Relaxed structures: P-3m1 Tm2O2S(01-11) on P3221 SiO2(10-10)

3 cells of Tm2O2S(01-11) on 3 of SiO2(10-10), with [1-213] along [1-21-3]; the film is strained by +0.8% and −2.8% in the plane and +0.8% along its normal. The learned potential PET-MAD placed the film on the substrate, for up to three pairs of terminations. DFT then relaxed up to 6 Å on each side of the interface, with the rest of the substrate held and the rest of the film rigid, and the same atoms of each slab alone.

The interface (132 O, 21 S, 45 Si and 42 Tm atoms), relaxed in r2SCAN+rVV10:
240
Lattice="4.874 5.3827 0 -9.748 5.3827 0 0 0 56" pbc="T T F"
O -5.275 4.505 7.162
O -0.401 4.505 7.162
O -5.275 9.888 7.162
Si -4.905 3.753 8.413
Si -0.031 3.753 8.413
Si -4.905 9.136 8.413
O -0.739 2.419 8.955
O -5.613 7.802 8.955
O -0.739 7.802 8.955
O -3.799 4.196 9.509
O 1.075 4.196 9.509
O -3.799 9.578 9.509
O -7.62 6.56 10.099
O -2.746 6.56 10.099
O 2.128 6.56 10.099
Si -1.279 1.794 10.345
Si -6.153 7.177 10.345
Si -1.279 7.177 10.345
Si -8.588 5.38 10.621
Si -3.714 5.38 10.621
Si 1.16 5.38 10.621
O -0.319 0.599 10.851
O -5.193 5.982 10.851
O -0.319 5.982 10.851
O -1.312 2.972 11.447
O -6.186 8.355 11.447
O -1.312 8.355 11.447
O -8.052 4.76 12.004
O -3.178 4.76 12.004
O 1.696 4.76 12.004
Si -2.255 3.579 12.608
Si 2.619 3.579 12.608
Si -2.255 8.961 12.608
O -3.198 2.396 13.172
O 1.676 2.396 13.172
O -3.198 7.778 13.172
O -6.204 4.193 13.773
O -1.33 4.193 13.773
O 3.544 4.193 13.773
O -0.345 1.19 14.341
O -5.219 6.573 14.341
O -0.345 6.573 14.341
Si 1.132 1.794 14.567
Si -3.742 7.177 14.567
Si 1.132 7.177 14.567
Si -6.179 5.383 14.867
Si -1.305 5.383 14.867
Si 3.569 5.383 14.867
O -7.656 5.987 15.093
O -2.782 5.987 15.093
O 2.092 5.987 15.093
O -3.767 2.984 15.661
O 1.107 2.984 15.661
O -3.767 8.367 15.661
O -5.636 4.779 16.259
O -0.762 4.779 16.259
O 4.112 4.779 16.259
Si -4.701 3.589 16.827
Si 0.173 3.589 16.827
Si -4.701 8.971 16.827
O -0.762 2.398 17.396
O -5.636 7.781 17.396
O -0.762 7.781 17.396
O -3.767 4.193 17.994
O 1.107 4.193 17.994
O -3.767 9.575 17.994
O -7.656 6.573 18.562
O -2.782 6.573 18.562
O 2.092 6.573 18.562
Si -1.305 1.794 18.788
Si -6.179 7.177 18.788
Si -1.305 7.177 18.788
Si -8.616 5.383 19.088
Si -3.742 5.383 19.088
Si 1.132 5.383 19.088
O -0.345 0.604 19.314
O -5.219 5.987 19.314
O -0.345 5.987 19.314
O -1.33 2.984 19.882
O -6.204 8.367 19.882
O -1.33 8.367 19.882
O -8.073 4.779 20.48
O -3.199 4.779 20.48
O 1.675 4.779 20.48
Si -2.264 3.589 21.048
Si 2.61 3.589 21.048
Si -2.264 8.971 21.048
O -3.199 2.398 21.617
O 1.675 2.398 21.617
O -3.199 7.781 21.617
O -6.204 4.193 22.215
O -1.33 4.193 22.215
O 3.544 4.193 22.215
O -0.345 1.19 22.783
O -5.219 6.573 22.783
O -0.345 6.573 22.783
Si 1.132 1.794 23.009
Si -3.742 7.177 23.009
Si 1.132 7.177 23.009
Si -6.176 5.388 23.308
Si -1.297 5.386 23.307
Si 3.563 5.379 23.309
O -7.66 5.978 23.529
O -2.775 5.989 23.538
O 2.086 5.98 23.505
O -3.775 2.969 24.123
O 1.132 2.994 24.121
O -3.851 8.328 24.12
O 4.039 4.72 24.702
O -5.593 4.803 24.694
O -0.706 4.835 24.704
Si -4.914 8.799 25.243
Si 0.151 3.584 25.27
Si -4.639 3.652 25.294
O -0.849 2.38 25.63
O -5.928 7.593 25.661
O -0.726 7.96 26.014
O -3.628 4.255 26.415
O 1.97 6.437 26.457
O -3.972 9.273 26.467
O 0.897 4.084 26.631
Si -1.496 1.727 26.95
O -2.728 6.668 27.005
Si -6.36 7.08 27.175
O -7.704 6.139 27.31
Si 1.156 5.465 27.437
Si -1.315 7.358 27.369
O -0.544 0.513 27.479
Si -3.678 5.459 27.482
Si -8.913 5.069 27.55
O -5.171 6.019 27.596
O -0.318 6.119 27.851
O -6.466 8.396 28.045
O -1.767 2.693 28.165
O -1.473 8.324 28.645
O 1.816 5.49 28.946
O -4.062 9.783 29.045
S -3.038 4.984 29.496
Tm 3.112 3.935 29.916
Tm -1.912 2.121 30.15
Tm -0.199 5.806 30.209
Tm -3.355 7.762 30.185
S 0.558 3.15 30.277
S -5.904 6.692 30.403
Tm -5.422 3.776 30.501
Tm -8.452 5.944 30.549
O 4.001 5.746 30.915
O 0.966 7.508 30.889
O -1.519 7.222 31.056
O -7.509 4.15 31.199
O 2.916 3.686 32.236
O -0.285 5.37 32.325
O -3.691 7.287 32.367
S -1.753 2.802 33.01
Tm 0.861 3.687 33.005
Tm -2.374 5.639 32.968
Tm -5.712 7.344 33.016
S -4.935 4.519 33.077
Tm 3.789 5.42 33.209
S -8.271 6.36 33.187
Tm 0.594 7.196 33.203
Tm -2.692 8.993 33.311
O 1.761 5.479 33.989
O -1.472 7.269 34.022
O -4.786 9.104 34.011
O 0.645 3.322 35.162
O -2.604 5.116 35.162
O -5.854 6.91 35.162
Tm -1.446 3.381 35.885
Tm -4.695 5.175 35.885
Tm -7.944 6.969 35.885
S -0.741 0.634 36.023
S -3.991 2.428 36.023
S -7.24 4.222 36.023
Tm 1.586 5.065 36.159
Tm -1.663 6.859 36.159
Tm -4.913 8.653 36.159
O 2.746 3.33 36.883
O -0.504 5.124 36.883
O -3.753 6.919 36.883
O -1.62 2.98 38.059
O -4.87 4.774 38.059
O -8.119 6.569 38.059
Tm -0.462 1.245 38.783
Tm -3.711 3.039 38.783
Tm -6.961 4.833 38.783
S 1.867 5.675 38.92
S -1.382 7.469 38.92
S -4.631 9.264 38.92
Tm 2.57 2.929 39.057
Tm -0.68 4.723 39.057
Tm -3.929 6.518 39.057
O 0.48 2.989 39.781
O -2.769 4.783 39.781
O -6.019 6.577 39.781
O -0.637 0.844 40.957
O -3.886 2.639 40.957
O -7.135 4.433 40.957
Tm 2.147 6.286 41.68
Tm -1.103 8.08 41.68
Tm -4.352 9.875 41.68
S 2.851 3.539 41.818
S -0.398 5.334 41.818
S -3.648 7.128 41.818
Tm 0.304 2.588 41.955
Tm -2.945 4.382 41.955
Tm -6.195 6.176 41.955
O -1.785 2.647 42.679
O -5.035 4.441 42.679
O -8.284 6.236 42.679
O 1.999 5.882 43.907
O -1.25 7.676 43.907
O -4.499 9.47 43.907
Tm 3.155 4.111 44.63
Tm -0.094 5.906 44.63
Tm -3.343 7.7 44.63
S 0.588 3.161 44.775
S -2.661 4.955 44.775
S -5.911 6.749 44.775
Tm -1.972 2.24 44.973
Tm -5.221 4.034 44.973
Tm -8.471 5.828 44.973
O -0.81 0.483 45.737
O -4.059 2.277 45.737
O -7.309 4.072 45.737
O 2.96 3.655 46.789
O -0.289 5.45 46.789
O -3.539 7.244 46.789
Tm 0.876 3.709 47.541
Tm -2.374 5.504 47.541
Tm -5.623 7.298 47.541
Tm 3.854 5.366 47.946
Tm 0.604 7.16 47.946
Tm -2.645 8.954 47.946
S -1.672 2.817 47.99
S -4.921 4.612 47.99
S -8.17 6.406 47.99
O 1.755 5.374 48.599
O -1.495 7.168 48.599
O -4.744 8.962 48.599

The strained slab of P-3m1 Tm2O2S(01-11) alone (42 O, 21 S and 42 Tm atoms), relaxed in r2SCAN+rVV10:
105
Lattice="4.874 5.3827 0 -9.748 5.3827 0 0 0 33.6" pbc="T T F"
O 1.927 5.919 7.364
O -1.322 7.713 7.364
O -4.572 9.507 7.364
S 0.49 3.106 7.927
S -2.759 4.9 7.927
S -6.008 6.694 7.927
Tm 3.097 4.173 7.971
Tm -0.152 5.968 7.971
Tm -3.401 7.762 7.971
Tm -2.06 2.203 8.36
Tm -5.309 3.998 8.36
Tm -8.559 5.792 8.36
O 3.99 5.867 9.069
O 0.741 7.661 9.069
O -2.509 9.455 9.069
O 2.881 3.668 10.116
O -0.368 5.463 10.116
O -3.618 7.257 10.116
Tm 0.8 3.714 10.827
Tm -2.45 5.508 10.827
Tm -5.699 7.302 10.827
S -1.764 2.776 11.029
S -5.013 4.57 11.029
S -8.262 6.365 11.029
Tm 3.788 5.402 11.176
Tm 0.538 7.196 11.176
Tm -2.711 8.99 11.176
O 1.705 5.446 11.863
O -1.544 7.24 11.863
O -4.793 9.034 11.863
O 0.612 3.304 13.042
O -2.637 5.098 13.042
O -5.886 6.892 13.042
Tm -1.478 3.363 13.765
Tm -4.728 5.157 13.765
Tm -7.977 6.951 13.765
S -0.774 0.616 13.903
S -4.023 2.41 13.903
S -7.273 4.205 13.903
Tm 1.553 5.047 14.039
Tm -1.696 6.841 14.039
Tm -4.945 8.636 14.039
O 2.713 3.312 14.764
O -0.536 5.107 14.764
O -3.786 6.901 14.764
O -1.653 2.962 15.939
O -4.902 4.757 15.939
O -8.152 6.551 15.939
Tm -0.495 1.227 16.663
Tm -3.744 3.021 16.663
Tm -6.993 4.816 16.663
S 1.835 5.657 16.8
S -1.415 7.452 16.8
S -4.664 9.246 16.8
Tm 2.537 2.911 16.937
Tm -0.712 4.706 16.937
Tm -3.962 6.5 16.937
O 0.447 2.971 17.661
O -2.802 4.765 17.661
O -6.051 6.559 17.661
O -0.669 0.827 18.837
O -3.919 2.621 18.837
O -7.168 4.415 18.837
Tm 2.114 6.268 19.56
Tm -1.135 8.063 19.56
Tm -4.385 9.857 19.56
S 2.818 3.522 19.698
S -0.431 5.316 19.698
S -3.68 7.11 19.698
Tm 0.271 2.57 19.835
Tm -2.978 4.364 19.835
Tm -6.227 6.158 19.835
O -1.818 2.629 20.559
O -5.067 4.424 20.559
O -8.317 6.218 20.559
O 1.967 5.864 21.788
O -1.283 7.658 21.788
O -4.532 9.452 21.788
Tm 3.123 4.094 22.511
Tm -0.127 5.888 22.511
Tm -3.376 7.682 22.511
S 0.555 3.143 22.655
S -2.694 4.937 22.655
S -5.943 6.732 22.655
Tm -2.005 2.222 22.853
Tm -5.254 4.016 22.853
Tm -8.504 5.81 22.853
O -0.843 0.465 23.617
O -4.092 2.26 23.617
O -7.341 4.054 23.617
O 2.927 3.638 24.669
O -0.322 5.432 24.669
O -3.571 7.226 24.669
Tm 0.843 3.692 25.421
Tm -2.406 5.486 25.421
Tm -5.656 7.28 25.421
Tm 3.821 5.348 25.826
Tm 0.572 7.142 25.826
Tm -2.678 8.937 25.826
S -1.704 2.8 25.87
S -4.954 4.594 25.87
S -8.203 6.388 25.87
O 1.722 5.356 26.479
O -1.528 7.15 26.479
O -4.777 8.945 26.479

The interface (132 O, 21 S, 45 Si and 42 Tm atoms), relaxed in r2SCAN+rVV10:
240
Lattice="4.874 5.3827 0 -9.748 5.3827 0 0 0 56" pbc="T T F"
O -3.89 3.945 7.597
O 0.984 3.945 7.597
O -3.89 9.328 7.597
O -6.995 6.143 7.836
O -2.121 6.143 7.836
O 2.753 6.143 7.836
Si -8.28 5.165 8.386
Si -3.406 5.165 8.386
Si 1.468 5.165 8.386
Si -1.035 1.584 8.604
Si -5.91 6.967 8.604
Si -1.035 6.967 8.604
O 0.406 1.032 8.693
O -4.468 6.415 8.693
O 0.406 6.415 8.693
O -1.316 2.802 9.549
O -6.19 8.185 9.549
O -1.316 8.185 9.549
O -7.778 4.863 9.951
O -2.904 4.863 9.951
O 1.97 4.863 9.951
Si -2.238 3.586 10.646
Si 2.636 3.586 10.646
Si -2.238 8.969 10.646
O -3.248 2.47 11.221
O 1.626 2.47 11.221
O -3.248 7.852 11.221
O -6.176 4.16 11.832
O -1.302 4.16 11.832
O 3.572 4.16 11.832
O -0.342 1.18 12.355
O -5.216 6.563 12.355
O -0.342 6.563 12.355
Si 1.129 1.802 12.601
Si -3.745 7.185 12.601
Si 1.129 7.185 12.601
Si -6.179 5.383 12.901
Si -1.305 5.383 12.901
Si 3.569 5.383 12.901
O -7.656 5.987 13.127
O -2.782 5.987 13.127
O 2.092 5.987 13.127
O -3.767 2.984 13.696
O 1.107 2.984 13.696
O -3.767 8.367 13.696
O -5.636 4.779 14.293
O -0.762 4.779 14.293
O 4.112 4.779 14.293
Si -4.701 3.589 14.862
Si 0.173 3.589 14.862
Si -4.701 8.971 14.862
O -0.762 2.398 15.43
O -5.636 7.781 15.43
O -0.762 7.781 15.43
O -3.767 4.193 16.028
O 1.107 4.193 16.028
O -3.767 9.575 16.028
O -7.656 6.573 16.596
O -2.782 6.573 16.596
O 2.092 6.573 16.596
Si -1.305 1.794 16.822
Si -6.179 7.177 16.822
Si -1.305 7.177 16.822
Si -8.616 5.383 17.122
Si -3.742 5.383 17.122
Si 1.132 5.383 17.122
O -0.345 0.604 17.348
O -5.219 5.987 17.348
O -0.345 5.987 17.348
O -1.33 2.984 17.917
O -6.204 8.367 17.917
O -1.33 8.367 17.917
O -8.073 4.779 18.515
O -3.199 4.779 18.515
O 1.675 4.779 18.515
Si -2.264 3.589 19.083
Si 2.61 3.589 19.083
Si -2.264 8.971 19.083
O -3.199 2.398 19.651
O 1.675 2.398 19.651
O -3.199 7.781 19.651
O -6.204 4.193 20.249
O -1.33 4.193 20.249
O 3.544 4.193 20.249
O -0.345 1.19 20.817
O -5.219 6.573 20.817
O -0.345 6.573 20.817
Si 1.132 1.794 21.043
Si -3.742 7.177 21.043
Si 1.132 7.177 21.043
Si -6.179 5.383 21.343
Si -1.305 5.383 21.343
Si 3.569 5.383 21.343
O -7.656 5.987 21.569
O -2.782 5.987 21.569
O 2.092 5.987 21.569
O -3.767 2.984 22.138
O 1.107 2.984 22.138
O -3.767 8.367 22.138
O -5.628 4.801 22.738
O -0.753 4.775 22.736
O 4.145 4.785 22.731
Si 0.116 3.527 23.284
Si -4.718 3.587 23.296
Si -4.64 9.017 23.334
O -0.853 2.327 23.737
O -0.807 7.743 23.758
O -5.574 7.972 24.135
O -3.608 9.61 24.419
O -3.806 4.223 24.485
O 0.955 3.977 24.582
O 2.093 6.289 24.568
O -7.623 6.628 24.854
Si -1.407 1.597 25.053
Si -1.28 7.231 25.225
O -2.762 6.568 25.252
Si 1.108 5.347 25.42
Si -6.218 7.207 25.39
Si -8.531 5.449 25.473
O -0.317 0.549 25.646
Si -3.763 5.357 25.648
O -0.327 6.007 25.665
O -5.216 6.032 25.885
O -1.134 8.614 26.073
O -1.857 2.633 26.202
O -6.563 8.083 26.732
O 1.899 4.987 26.8
O -7.844 4.992 26.873
O -3.371 4.568 27.055
Si -2.931 2.979 27.33
Si 1.918 3.482 27.413
Si -6.759 3.858 27.369
O 0.492 2.852 27.504
O 0.781 7.355 27.726
O -2.612 8.044 28.096
O -5.843 4.554 28.594
O -2.268 3.05 28.846
O -8.865 6.315 29.343
S 2.375 3.76 29.532
Tm -0.261 2.709 29.569
Tm -3.648 4.693 29.63
Tm 1.413 6.582 29.695
S -1.032 5.476 29.834
Tm -6.864 6.223 29.751
S -4.427 7.225 29.948
Tm -1.787 8.053 30.012
Tm -4.903 10.032 30.109
O -1.417 1.04 30.583
O -4.507 2.899 30.584
O -7.643 4.473 30.775
O -0.132 3.133 31.803
O -3.436 4.948 31.827
O -6.739 6.747 31.898
Tm -1.335 4.891 32.532
Tm 1.861 3.083 32.614
Tm -4.61 6.671 32.576
S 1.207 5.835 32.662
S -5.306 9.459 32.696
Tm -1.133 1.424 32.772
Tm -4.331 3.192 32.808
S -2.03 7.606 32.755
Tm -7.586 4.979 32.905
O -2.263 3.148 33.541
O 0.942 1.351 33.589
O -5.508 4.924 33.573
O 2.073 3.503 34.743
O -1.177 5.297 34.743
O -4.426 7.092 34.743
Tm 0.914 5.239 35.467
Tm -2.335 7.033 35.467
Tm -5.584 8.827 35.467
S -1.415 0.808 35.604
S -4.664 2.603 35.604
S -7.914 4.397 35.604
Tm 1.132 1.76 35.741
Tm -2.117 3.554 35.741
Tm -5.367 5.349 35.741
O -0.028 3.495 36.465
O -3.277 5.289 36.465
O -6.526 7.083 36.465
O 1.089 5.639 37.641
O -2.16 7.433 37.641
O -5.41 9.227 37.641
Tm 3.18 5.58 38.364
Tm -0.069 7.374 38.364
Tm -3.319 9.169 38.364
S 0.851 1.15 38.502
S -2.399 2.944 38.502
S -5.648 4.738 38.502
Tm 0.148 3.896 38.639
Tm -3.101 5.69 38.639
Tm -6.35 7.484 38.639
O 2.238 3.836 39.363
O -1.012 5.631 39.363
O -4.261 7.425 39.363
O 3.355 5.98 40.539
O 0.105 7.775 40.539
O -3.144 9.569 40.539
Tm -2.678 2.333 41.262
Tm -5.927 4.127 41.262
Tm -9.177 5.922 41.262
S -0.133 3.286 41.4
S -3.382 5.08 41.4
S -6.632 6.874 41.4
Tm 2.414 4.237 41.536
Tm -0.836 6.031 41.536
Tm -4.085 7.826 41.536
O 1.254 5.972 42.261
O -1.995 7.766 42.261
O -5.245 9.561 42.261
O 0.719 0.943 43.489
O -2.531 2.737 43.489
O -5.78 4.532 43.489
Tm -0.437 2.713 44.212
Tm -3.687 4.508 44.212
Tm -6.936 6.302 44.212
S 2.13 3.664 44.357
S -1.119 5.458 44.357
S -4.369 7.252 44.357
Tm 1.441 6.379 44.554
Tm -1.809 8.174 44.554
Tm -5.058 9.968 44.554
O -1.346 0.959 45.319
O -4.595 2.753 45.319
O -7.845 4.547 45.319
O -0.242 3.169 46.371
O -3.491 4.964 46.371
O -6.741 6.758 46.371
Tm 1.842 3.115 47.123
Tm -1.407 4.91 47.123
Tm -4.657 6.704 47.123
Tm -1.136 1.459 47.528
Tm -4.385 3.253 47.528
Tm -7.635 5.048 47.528
S 1.14 5.802 47.572
S -2.109 7.596 47.572
S -5.359 9.39 47.572
O 0.963 1.451 48.181
O -2.286 3.245 48.181
O -5.535 5.039 48.181
